Relaxed structures: Fm-3m Li2S(110) on I4mm BaSrTi2O6(110) [perovskite (100)]

4 cells of Li2S(110) on 3 of BaSrTi2O6(110), with [1-10] along [001]; the film is strained by +4.5% and −0.9% in the plane and −0.7% along its normal. The learned potential PET-MAD placed the film on the substrate, for up to three pairs of terminations. DFT then relaxed up to 6 Å on each side of the interface, with the rest of the substrate held and the rest of the film rigid, and the same atoms of each slab alone.

The interface (15 Ba, 72 Li, 90 O, 36 S, 15 Sr and 30 Ti atoms), relaxed in r2SCAN+rVV10:
258
Lattice="-5.6204 5.5914 0 -5.5338 -11.1829 0 0 0 50.4" pbc="T T F"
Ba -8.357 -8.367 7.375
O -5.585 -8.316 7.386
O -8.435 -5.558 7.386
O -2.843 -5.558 7.386
Ba -8.386 -2.775 7.375
Ba -2.795 -2.775 7.375
O -5.614 -2.724 7.386
O -2.872 0.034 7.386
O -5.643 2.867 7.386
Sr -5.533 -11.175 7.661
Sr -5.562 -5.583 7.661
Sr -5.591 0.008 7.661
Ti -5.547 -8.378 9.283
O -4.198 -6.952 9.327
O -7.009 -6.947 9.308
Ti -8.361 -5.585 9.283
Ti -2.769 -5.585 9.283
O -7.008 -4.158 9.294
O -9.808 -4.141 9.311
O -4.216 -4.141 9.311
Ti -5.576 -2.787 9.283
O -7.037 -1.356 9.308
O -4.227 -1.361 9.327
O -1.446 -1.356 9.308
Ti -2.798 0.006 9.283
O -7.037 1.434 9.294
O -1.445 1.434 9.294
O -4.245 1.451 9.311
Ti -5.605 2.805 9.283
O -4.256 4.23 9.327
Ba -5.554 -11.159 11.34
Sr -8.348 -8.376 11.336
O -5.612 -8.344 11.313
Ba -5.583 -5.568 11.34
O -8.402 -5.532 11.313
O -2.81 -5.532 11.313
Sr -8.376 -2.784 11.336
O -5.641 -2.753 11.313
Sr -2.785 -2.784 11.336
Ba -5.611 0.024 11.34
O -2.839 0.059 11.313
O -5.669 2.838 11.313
Ti -5.547 -8.388 13.269
O -7.013 -6.93 13.269
O -4.21 -6.937 13.274
Ti -8.357 -5.593 13.269
O -9.823 -4.134 13.269
O -7.02 -4.141 13.264
O -4.231 -4.134 13.269
Ti -5.576 -2.797 13.269
O -7.042 -1.339 13.269
O -4.239 -1.346 13.274
O -1.45 -1.339 13.269
Ti -8.386 -0.001 13.269
Ti -2.795 -0.001 13.269
O -7.049 1.45 13.264
O -4.26 1.457 13.269
O -1.458 1.45 13.264
Ti -5.605 2.795 13.269
O -4.268 4.246 13.274
O -5.597 -8.331 15.241
Sr -5.57 -5.584 15.241
O -8.415 -5.543 15.241
O -2.823 -5.543 15.241
Ba -8.397 -2.772 15.241
Ba -2.805 -2.772 15.241
O -5.626 -2.74 15.241
Sr -5.599 0.007 15.241
O -2.852 0.049 15.241
Sr -0.007 0.007 15.241
Ba -2.834 2.819 15.241
O -5.655 2.852 15.241
Ti -5.547 -8.388 17.213
O -7.013 -6.93 17.213
O -4.21 -6.937 17.208
Ti -8.357 -5.593 17.213
O -9.823 -4.134 17.213
O -7.02 -4.141 17.218
O -4.231 -4.134 17.213
Ti -5.576 -2.797 17.213
O -7.042 -1.339 17.213
O -4.239 -1.346 17.208
O -1.45 -1.339 17.213
Ti -8.386 -0.001 17.213
Ti -2.795 -0.001 17.213
O -7.049 1.45 17.218
O -4.26 1.457 17.213
O -1.458 1.45 17.218
Ti -5.605 2.795 17.213
O -4.268 4.246 17.208
O -5.605 -8.338 19.185
Ba -5.586 -5.568 19.185
O -8.408 -5.536 19.185
O -2.816 -5.536 19.185
Sr -8.38 -2.789 19.185
Sr -2.788 -2.789 19.185
O -5.633 -2.747 19.185
Ba -5.615 0.024 19.185
Ba -0.024 0.024 19.185
O -2.845 0.056 19.185
O -5.662 2.845 19.185
Sr -2.817 2.803 19.185
O -7.001 -9.7 21.136
O -9.779 -6.936 21.14
O -4.23 -4.131 21.149
Ti -5.588 -2.836 21.103
O -4.217 -1.343 21.142
Ti -8.406 -0.043 21.104
O -7.045 1.473 21.148
Ti -5.583 -8.441 21.176
O -7.012 -6.913 21.165
O -4.186 -6.929 21.152
Ti -8.406 -5.637 21.174
O -9.827 -4.127 21.165
O -7.011 -4.114 21.152
O -7.034 -1.327 21.153
O -1.44 -1.318 21.163
Ti -2.793 -0.02 21.172
O -4.269 1.466 21.162
Ti -5.611 2.785 21.17
Sr -5.686 -5.666 23.043
Sr -5.577 0.042 22.999
O -5.615 -8.321 23.141
O -8.422 -5.555 23.144
O -2.792 -5.549 23.096
O -5.592 -2.723 23.096
Ba -2.777 -2.749 23.127
O -2.833 0.082 23.126
O -5.621 2.904 23.134
Ba -8.441 -2.82 23.167
Ba -2.855 2.802 23.226
Sr -0.048 -0.025 23.3
O -6.901 1.28 24.849
O -4.293 -6.657 24.931
Ti -2.819 -5.602 24.917
O -6.758 -4.191 24.922
Ti -5.576 -2.822 24.917
O -4.427 -1.18 24.885
Ti -5.62 -8.467 25.147
O -9.827 -4.102 25.099
O -1.501 -1.328 25.123
Ti -5.668 2.672 25.149
O -6.942 -9.75 25.205
O -9.837 -6.853 25.214
O -7.052 -6.936 25.183
Ti -8.444 -5.663 25.153
Ti -2.871 -0.089 25.154
O -4.22 1.542 25.236
O -4.066 -3.95 25.369
O -7.149 -1.401 25.386
Li -5.622 -5.568 26.16
Li -5.71 -0.085 26.199
Li -3.171 -3.085 27.033
Li -8.099 -2.419 26.97
Li -1.073 -0.979 27.241
Li -7.371 -7.304 27.318
Li -10.183 -4.515 27.298
Li -3.918 1.796 27.304
S -5.071 -7.822 27.439
S -7.91 -4.985 27.438
S -3.383 -0.506 27.482
S -6.249 2.322 27.471
S -4.191 -4.104 29.123
S -7.092 -1.402 29.11
Li -3.901 -6.536 29.163
Li -6.623 -3.826 29.164
Li -4.666 -1.684 29.192
Li -7.392 1.022 29.189
S -0.063 0.044 29.283
S -2.878 2.84 29.278
Li -6.015 -8.754 29.38
Li -8.83 -5.949 29.379
Li -2.443 0.45 29.396
Li -5.272 3.254 29.388
S -4.912 -7.626 31.234
Li -5.248 -5.167 31.191
S -7.708 -4.843 31.235
Li -3.199 -3.108 31.168
Li -8.085 -2.398 31.158
S -3.575 -0.662 31.243
Li -6.037 -0.339 31.197
S -6.373 2.12 31.241
Li -7.34 -7.268 31.264
Li -10.148 -4.472 31.262
Li -1.136 -1.035 31.267
Li -3.947 1.763 31.267
Li -5.962 -8.694 33.219
Li -3.876 -6.597 33.219
Li -8.772 -5.899 33.219
S -4.238 -4.151 33.219
Li -6.686 -3.802 33.219
Li -4.6 -1.705 33.219
S -7.048 -1.355 33.219
S -0.066 0.042 33.219
Li -2.514 0.392 33.219
Li -7.41 1.091 33.219
S -2.876 2.838 33.219
Li -5.324 3.188 33.219
S -4.919 -7.646 35.207
Li -7.367 -7.296 35.207
Li -5.281 -5.2 35.207
S -7.729 -4.85 35.207
Li -10.177 -4.501 35.207
Li -3.195 -3.103 35.207
Li -8.091 -2.404 35.207
Li -1.109 -1.006 35.207
S -3.557 -0.656 35.207
Li -6.005 -0.307 35.207
Li -3.919 1.79 35.207
S -6.367 2.139 35.207
Li -5.962 -8.694 37.195
Li -3.876 -6.597 37.195
Li -8.772 -5.899 37.195
S -4.238 -4.151 37.195
Li -6.686 -3.802 37.195
Li -4.6 -1.705 37.195
S -7.048 -1.355 37.195
S -0.066 0.042 37.195
Li -2.514 0.392 37.195
Li -7.41 1.091 37.195
S -2.876 2.838 37.195
Li -5.324 3.188 37.195
S -4.919 -7.647 39.148
S -7.729 -4.851 39.148
S -3.557 -0.658 39.148
S -6.367 2.138 39.148
Li -7.365 -7.297 39.173
Li -5.281 -5.2 39.172
Li -10.175 -4.502 39.173
Li -3.193 -3.104 39.173
Li -8.091 -2.404 39.172
Li -1.109 -1.006 39.172
Li -6.003 -0.308 39.173
Li -3.919 1.79 39.172
Li -5.952 -8.686 41.142
Li -3.892 -6.614 41.145
Li -8.762 -5.89 41.142
Li -6.702 -3.818 41.145
Li -4.59 -1.697 41.142
Li -2.53 0.376 41.145
Li -7.4 1.099 41.142
Li -5.34 3.171 41.145
S -4.239 -4.154 41.207
S -7.049 -1.358 41.207
S -0.067 0.04 41.207
S -2.877 2.835 41.207
Li -7.249 -7.177 43.043
Li -5.407 -5.326 43.041
Li -10.059 -4.382 43.043
Li -3.077 -2.984 43.043
Li -8.217 -2.531 43.041
Li -1.235 -1.133 43.041
Li -5.887 -0.188 43.043
Li -4.045 1.663 43.041
S -4.921 -7.651 43.082
S -7.731 -4.855 43.082
S -3.559 -0.661 43.082
S -6.37 2.134 43.082

The strained slab of Fm-3m Li2S(110) alone (72 Li and 36 S atoms), relaxed in r2SCAN+rVV10:
108
Lattice="-5.6204 5.5914 0 -5.5338 -11.1829 0 0 0 28.8" pbc="T T F"
S -4.898 -7.63 6.517
Li -5.381 -5.305 6.545
S -7.708 -4.835 6.517
Li -3.103 -3.012 6.546
Li -8.191 -2.51 6.547
S -3.585 -0.687 6.517
Li -5.913 -0.217 6.545
S -6.396 2.109 6.516
Li -7.226 -7.161 6.555
Li -10.038 -4.366 6.551
Li -1.256 -1.156 6.552
Li -4.067 1.639 6.554
Li -5.953 -8.69 8.433
Li -3.886 -6.61 8.447
Li -8.764 -5.894 8.433
S -4.241 -4.158 8.394
Li -6.695 -3.816 8.447
Li -4.598 -1.705 8.447
S -7.051 -1.362 8.395
S -0.069 0.035 8.367
Li -2.529 0.374 8.433
Li -7.408 1.09 8.447
S -2.879 2.831 8.367
Li -5.34 3.17 8.433
S -4.924 -7.654 10.441
Li -7.37 -7.303 10.416
Li -5.287 -5.209 10.421
S -7.734 -4.859 10.441
Li -10.18 -4.507 10.416
Li -3.195 -3.106 10.421
Li -8.097 -2.413 10.421
Li -1.111 -1.012 10.416
S -3.557 -0.66 10.441
Li -6.005 -0.31 10.421
Li -3.922 1.784 10.416
S -6.367 2.136 10.441
Li -5.964 -8.699 12.406
Li -3.878 -6.602 12.406
Li -8.775 -5.904 12.406
S -4.24 -4.156 12.406
Li -6.689 -3.807 12.406
Li -4.603 -1.71 12.406
S -7.051 -1.36 12.406
S -0.069 0.037 12.406
Li -2.517 0.387 12.406
Li -7.413 1.086 12.406
S -2.879 2.833 12.406
Li -5.327 3.183 12.406
S -4.921 -7.651 14.394
Li -7.37 -7.301 14.394
Li -5.284 -5.205 14.394
S -7.732 -4.855 14.394
Li -10.18 -4.506 14.394
Li -3.198 -3.108 14.394
Li -8.094 -2.409 14.394
Li -1.111 -1.011 14.394
S -3.56 -0.662 14.394
Li -6.008 -0.312 14.394
Li -3.922 1.785 14.394
S -6.37 2.134 14.394
Li -5.964 -8.699 16.382
Li -3.878 -6.602 16.382
Li -8.775 -5.904 16.382
S -4.24 -4.156 16.382
Li -6.689 -3.807 16.382
Li -4.603 -1.71 16.382
S -7.051 -1.36 16.382
S -0.069 0.037 16.382
Li -2.517 0.387 16.382
Li -7.413 1.086 16.382
S -2.879 2.833 16.382
Li -5.327 3.183 16.382
S -4.922 -7.652 18.335
S -7.732 -4.856 18.335
S -3.56 -0.663 18.335
S -6.37 2.133 18.335
Li -7.367 -7.302 18.36
Li -5.284 -5.205 18.359
Li -10.178 -4.507 18.36
Li -3.196 -3.109 18.36
Li -8.094 -2.409 18.359
Li -1.111 -1.011 18.359
Li -6.006 -0.313 18.36
Li -3.922 1.785 18.359
Li -5.955 -8.691 20.328
Li -3.895 -6.619 20.332
Li -8.765 -5.895 20.328
Li -6.705 -3.823 20.332
Li -4.593 -1.702 20.328
Li -2.533 0.37 20.332
Li -7.403 1.094 20.328
Li -5.343 3.166 20.332
S -4.242 -4.159 20.394
S -7.052 -1.363 20.394
S -0.07 0.035 20.394
S -2.88 2.83 20.394
Li -7.252 -7.182 22.229
Li -5.41 -5.331 22.227
Li -10.062 -4.387 22.229
Li -3.08 -2.989 22.229
Li -8.22 -2.536 22.227
Li -1.238 -1.138 22.227
Li -5.89 -0.193 22.229
Li -4.048 1.658 22.227
S -4.924 -7.656 22.269
S -7.734 -4.86 22.269
S -3.562 -0.666 22.269
S -6.372 2.129 22.269

The interface (15 Ba, 72 Li, 90 O, 36 S, 15 Sr and 30 Ti atoms), relaxed in r2SCAN+rVV10:
258
Lattice="-5.6204 5.5914 0 -5.5338 -11.1829 0 0 0 50.4" pbc="T T F"
O -4.268 -6.975 7.209
O -7.096 -6.94 7.227
O -7.102 -4.157 7.214
O -9.871 -4.115 7.221
O -4.28 -4.115 7.221
O -4.297 -1.383 7.209
O -7.125 -1.349 7.227
O -1.533 -1.349 7.227
O -7.131 1.434 7.214
O -1.54 1.434 7.214
O -4.309 1.476 7.221
O -4.326 4.208 7.209
Ti -5.477 -8.357 7.325
Ti -8.295 -5.561 7.327
Ti -5.505 -2.766 7.325
Ti -8.323 0.03 7.327
Ti -2.732 0.03 7.327
Ti -5.534 2.826 7.325
Sr -8.325 -8.355 9.048
Sr -8.354 -2.763 9.048
Sr -2.762 -2.763 9.048
Ba -5.541 -11.15 9.128
Ba -5.57 -5.558 9.128
Ba -5.599 0.033 9.128
O -5.625 -8.346 9.184
O -8.423 -5.549 9.185
O -2.831 -5.549 9.185
O -5.653 -2.755 9.184
O -2.86 0.042 9.185
O -5.682 2.837 9.184
Ti -5.5 -8.37 11.178
O -7.037 -6.927 11.157
O -4.242 -6.95 11.167
Ti -8.309 -5.572 11.178
O -7.051 -4.156 11.151
O -9.859 -4.144 11.169
O -4.267 -4.144 11.169
Ti -5.529 -2.779 11.178
O -4.271 -1.358 11.167
O -7.066 -1.336 11.157
O -1.474 -1.336 11.157
Ti -8.337 0.019 11.178
Ti -2.746 0.019 11.178
O -7.079 1.436 11.151
O -4.296 1.448 11.169
O -1.488 1.436 11.151
Ti -5.558 2.813 11.178
O -4.3 4.233 11.167
O -5.597 -8.331 13.123
Sr -5.57 -5.584 13.123
O -8.415 -5.543 13.123
O -2.823 -5.543 13.123
Ba -8.397 -2.772 13.123
Ba -2.805 -2.772 13.123
O -5.626 -2.74 13.123
Sr -5.599 0.007 13.123
O -2.852 0.049 13.123
Sr -0.007 0.007 13.123
Ba -2.834 2.819 13.123
O -5.655 2.852 13.123
Ti -5.547 -8.388 15.095
O -7.013 -6.93 15.095
O -4.21 -6.937 15.09
Ti -8.357 -5.593 15.095
O -9.823 -4.134 15.095
O -7.02 -4.141 15.1
O -4.231 -4.134 15.095
Ti -5.576 -2.797 15.095
O -7.042 -1.339 15.095
O -4.239 -1.346 15.09
O -1.45 -1.339 15.095
Ti -8.386 -0.001 15.095
Ti -2.795 -0.001 15.095
O -7.049 1.45 15.1
O -4.26 1.457 15.095
O -1.458 1.45 15.1
Ti -5.605 2.795 15.095
O -4.268 4.246 15.09
O -5.605 -8.338 17.067
Ba -5.586 -5.568 17.067
O -8.408 -5.536 17.067
O -2.816 -5.536 17.067
Sr -8.38 -2.789 17.067
Sr -2.788 -2.789 17.067
O -5.633 -2.747 17.067
Ba -5.615 0.024 17.067
Ba -0.024 0.024 17.067
O -2.845 0.056 17.067
O -5.662 2.845 17.067
Sr -2.817 2.803 17.067
Ti -5.547 -8.388 19.039
O -7.013 -6.93 19.039
O -4.21 -6.937 19.044
Ti -8.357 -5.593 19.039
O -9.823 -4.134 19.039
O -7.02 -4.141 19.034
O -4.231 -4.134 19.039
Ti -5.576 -2.797 19.039
O -7.042 -1.339 19.039
O -4.239 -1.346 19.044
O -1.45 -1.339 19.039
Ti -8.386 -0.001 19.039
Ti -2.795 -0.001 19.039
O -7.049 1.45 19.034
O -4.26 1.457 19.039
O -1.458 1.45 19.034
Ti -5.605 2.795 19.039
O -4.268 4.246 19.044
Ba -8.369 -8.359 20.977
O -5.604 -8.325 21.001
O -8.403 -5.556 21.003
Sr -5.576 -5.574 20.976
O -2.83 -5.537 21.002
Ba -8.399 -2.768 20.966
O -5.611 -2.756 21.004
Ba -2.81 -2.769 20.979
Sr -5.605 0.017 20.972
O -2.852 0.045 20.993
Sr -0.014 0.013 20.971
O -5.653 2.847 20.993
O -4.219 -6.931 22.939
O -6.994 -4.17 22.935
O -9.809 -4.141 22.947
O -7.031 -1.356 22.947
O -1.434 -1.347 22.944
O -4.254 1.439 22.946
O -6.976 -9.725 22.99
Ti -5.552 -8.359 23.008
O -9.773 -6.945 22.995
O -6.996 -6.935 23.037
Ti -8.359 -5.562 23.01
Ti -2.795 -5.577 23.012
O -4.223 -4.154 23.044
Ti -5.608 -2.781 23.013
O -4.233 -1.378 23.001
Ti -2.813 0.025 23.009
O -7.059 1.432 22.997
Ti -5.624 2.819 23.01
Sr -8.404 -2.764 24.664
Sr -2.783 -2.738 24.694
Sr -2.858 2.802 24.688
Ba -5.609 0.047 24.842
Ba -0.042 0.021 24.832
Ba -5.594 -5.559 24.941
O -2.833 0.051 24.907
O -5.657 2.836 24.907
O -5.466 -8.314 24.952
O -2.841 -5.688 24.951
O -8.366 -5.413 24.951
O -5.763 -2.792 24.95
Li -5.544 -8.37 26.879
Li -2.808 -5.626 26.874
Li -8.416 -5.503 26.88
Li -5.692 -2.763 26.874
S -7.87 -7.83 27.52
S -3.372 -3.311 27.521
S -10.654 -5.007 27.72
S -6.21 -0.542 27.724
Li -3.913 -1.037 27.813
Li -1.823 1.049 27.752
Li -6.708 1.759 27.801
Li -4.634 3.861 27.764
S -4.223 -6.96 29.162
S -7.018 -4.18 29.159
Li -6.658 -6.613 29.255
Li -4.585 -4.53 29.254
Li -9.445 -3.793 29.334
Li -7.42 -1.758 29.337
Li -2.475 -2.412 29.603
S -2.852 0.022 29.607
Li -3.223 2.458 29.593
S -5.662 2.819 29.608
Li -0.426 -0.346 29.668
Li -5.278 0.397 29.676
Li -5.232 -7.978 31.344
Li -3.212 -5.946 31.344
Li -8.03 -5.195 31.344
Li -6.008 -3.163 31.344
S -7.677 -7.637 31.444
S -3.563 -3.502 31.443
S -10.482 -4.837 31.487
Li -3.943 -1.08 31.53
S -6.378 -0.711 31.487
Li -1.763 1.125 31.529
Li -6.76 1.721 31.53
Li -4.566 3.913 31.528
S -4.215 -6.968 33.435
Li -6.663 -6.618 33.435
Li -4.577 -4.521 33.435
S -7.025 -4.172 33.435
Li -9.473 -3.822 33.435
Li -2.491 -2.424 33.435
Li -7.387 -1.726 33.435
Li -0.405 -0.328 33.435
S -2.853 0.022 33.435
Li -5.301 0.371 33.435
Li -3.215 2.468 33.435
S -5.663 2.818 33.435
Li -5.258 -8.016 35.423
S -7.706 -7.666 35.423
Li -3.172 -5.919 35.423
Li -8.068 -5.22 35.423
S -10.516 -4.871 35.423
S -3.534 -3.473 35.423
Li -5.982 -3.123 35.423
Li -3.896 -1.027 35.423
S -6.344 -0.677 35.423
Li -1.81 1.07 35.423
Li -6.707 1.769 35.423
Li -4.62 3.866 35.423
S -4.215 -6.968 37.411
Li -6.663 -6.618 37.411
Li -4.577 -4.521 37.411
S -7.025 -4.172 37.411
Li -9.473 -3.822 37.411
Li -2.491 -2.424 37.411
Li -7.387 -1.726 37.411
Li -0.405 -0.328 37.411
S -2.853 0.022 37.411
Li -5.301 0.371 37.411
Li -3.215 2.468 37.411
S -5.663 2.818 37.411
Li -5.258 -8.016 39.388
S -7.707 -7.668 39.364
Li -3.17 -5.92 39.389
Li -8.068 -5.22 39.388
S -10.517 -4.872 39.364
S -3.534 -3.474 39.364
Li -5.98 -3.124 39.389
Li -3.896 -1.027 39.388
S -6.345 -0.678 39.364
Li -1.808 1.069 39.389
Li -6.707 1.769 39.388
Li -4.619 3.865 39.389
S -4.217 -6.97 41.423
Li -6.679 -6.634 41.361
Li -4.568 -4.513 41.358
S -7.027 -4.175 41.423
Li -9.49 -3.839 41.361
Li -2.507 -2.441 41.361
Li -7.378 -1.717 41.358
Li -0.396 -0.319 41.358
S -2.855 0.019 41.423
Li -5.318 0.355 41.361
Li -3.206 2.476 41.358
S -5.665 2.815 41.423
Li -5.385 -8.143 43.257
S -7.709 -7.671 43.298
Li -3.054 -5.8 43.259
Li -8.195 -5.347 43.257
S -10.519 -4.876 43.298
S -3.537 -3.478 43.298
Li -5.864 -3.004 43.259
Li -4.023 -1.153 43.257
S -6.347 -0.682 43.298
Li -1.692 1.189 43.259
Li -6.833 1.642 43.257
Li -4.503 3.985 43.259
